Relaxed surfaces of MoP2 (Cmc21)

Miller indices refer to the conventional cell with roughly a = 3.2 Å, b = 11.2 Å, c = 5.0 Å. A slab's termination, or an adsorbate's site, needn't be the most stable one. Unless it was free, the lattice is the bulk crystal's, which may come from another functional.

A (010) slab (4 Mo and 8 P atoms), relaxed in r2SCAN:
12
Lattice="3.162 0 0 0 5.0011 0 0 0 24.6685" pbc="T T F"
P 0 1.444 7.294
Mo 1.581 0.046 8.564
P 0 3.105 8.725
P 0 0.598 10.343
Mo 1.581 2.514 10.564
P 0 4.017 11.794
P 1.581 1.517 12.875
Mo 0 0.014 14.104
P 1.581 3.098 14.326
P 1.581 0.604 15.944
Mo 0 2.547 16.104
P 1.581 3.945 17.374

A (010) slab with CO added as an adsorbate (1 C, 8 Mo, 1 O and 16 P atoms), relaxed in r2SCAN with the first 14 atoms held:
26
Lattice="3.162 5.0011 0 -3.162 5.0011 0 0 0 24.6685" pbc="T T F"
P 0 1.444 6.044
P 0 6.445 6.044
Mo -1.581 5.047 7.314
Mo 1.581 5.047 7.314
P 0 3.105 7.475
P 0 8.106 7.475
P 0 0.598 9.093
P 0 5.599 9.093
Mo -1.581 2.514 9.314
Mo 1.581 2.514 9.314
P 0 4.017 10.544
P 0 9.019 10.544
P -1.581 6.518 11.625
P 1.581 6.518 11.625
Mo 0 5 12.824
Mo 0 0.008 12.857
P -1.606 3.102 13.082
P 1.606 3.102 13.082
P -1.563 5.567 14.691
P 1.563 5.567 14.691
Mo 0 2.488 14.921
Mo 0 7.549 14.865
P -1.613 3.979 16.169
P 1.613 3.979 16.169
C 0 1.835 16.841
O 0.001 1.562 17.95
